Relaxed structures: β-Al0.75Ga1.25O3/β-Al1.25Ga0.75O3 on β-Al0.25Ga1.75O3(−201)

Each layer is strained to the substrate's lattice, and an alloy is one ordered cell. In a superlattice, the layers' middles were held while the interfaces relaxed.

A superlattice of the two layers (Al24Ga24O72), relaxed in r2SCAN:
120
Lattice="14.6675 0 0 0 3.023 0 5.9113 0 27.3885" pbc="T T T"
Al 4.991 0 0.043
Al 2.346 1.512 0.011
Al 12.309 1.512 0.005
O 3.3 0 0.994
O 12.981 0 0.951
O 5.674 1.512 0.971
O 10.646 1.512 0.962
O 8.244 0 1.168
O 0.887 1.512 1.193
Ga 14.644 0 1.747
Ga 7.352 1.512 1.737
Ga 10.785 1.512 2.84
Ga 3.389 0 2.861
O 9.895 0 3.404
O 2.506 1.512 3.431
O 5.078 0 3.579
O 14.781 0 3.62
O 7.526 1.512 3.603
O 12.447 1.512 3.632
Al 8.459 0 4.609
Al 13.108 0 4.582
Al 1.061 1.512 4.615
Ga 5.769 1.512 4.58
O 9.126 1.512 5.546
O 1.724 0 5.559
O 6.777 0 5.588
O 14.062 1.512 5.576
O 11.677 0 5.77
O 4.265 1.512 5.81
Ga 10.785 1.512 6.335
Ga 3.373 0 6.366
Ga 14.214 1.512 7.447
Ga 6.823 0 7.454
O 13.326 0 8.011
O 5.934 1.512 8.02
O 3.541 0 8.23
O 8.511 0 8.176
O 10.957 1.512 8.2
O 15.88 1.512 8.23
Al 11.885 0 9.2
Al 16.539 0 9.186
Al 4.494 1.512 9.212
Ga 9.2 1.512 9.177
O 12.551 1.512 10.141
O 5.156 0 10.159
O 10.208 0 10.177
O 2.825 1.512 10.171
O 15.106 0 10.363
O 7.692 1.512 10.401
Ga 14.211 1.512 10.921
Ga 6.808 0 10.968
Ga 10.248 0 12.038
Ga 2.983 1.512 12.039
O 16.759 0 12.602
O 9.362 1.512 12.591
O 6.988 0 12.831
O 11.925 0 12.78
O 4.652 1.512 12.821
O 14.376 1.512 12.782
Al 5.318 0 13.771
Al 15.3 0 13.77
Al 7.959 1.512 13.823
Ga 12.604 1.512 13.782
O 8.668 0 14.747
O 15.963 1.512 14.724
O 13.627 0 14.757
O 6.275 1.512 14.762
O 3.868 0 14.946
O 11.06 1.512 15.008
Al 10.266 0 15.522
Ga 17.629 1.512 15.494
Ga 13.724 0 16.619
Ga 6.386 1.512 16.626
O 12.815 1.512 17.134
O 5.483 0 17.174
O 10.415 0 17.321
O 15.378 0 17.405
O 8.067 1.512 17.37
O 17.734 1.512 17.364
Al 4.022 0 18.336
Al 8.755 0 18.294
Al 11.4 1.512 18.342
Al 16.04 1.512 18.339
O 12.119 0 19.267
O 17.006 0 19.295
O 4.701 1.512 19.279
O 9.719 1.512 19.277
O 7.294 0 19.474
O 14.545 1.512 19.52
Al 13.73 0 20.034
Ga 6.386 1.512 20.027
Ga 9.817 1.512 21.147
Ga 17.15 0 21.156
O 8.912 0 21.696
O 16.248 1.512 21.677
O 13.848 0 21.84
O 18.806 0 21.937
O 6.495 1.512 21.897
O 11.494 1.512 21.899
Al 12.184 0 22.819
Al 7.456 0 22.875
Al 14.827 1.512 22.874
Al 19.468 1.512 22.872
O 5.769 0 23.836
O 15.548 0 23.797
O 8.136 1.512 23.815
O 13.149 1.512 23.811
O 10.724 0 24.01
O 17.976 1.512 24.058
Al 17.155 0 24.564
Ga 9.82 1.512 24.571
Ga 5.919 0 25.702
Ga 13.242 1.512 25.684
O 12.341 0 26.234
O 19.683 1.512 26.238
O 17.263 0 26.37
O 9.939 1.512 26.444
O 14.917 1.512 26.438
O 7.588 0 26.463
Al 15.598 0 27.366
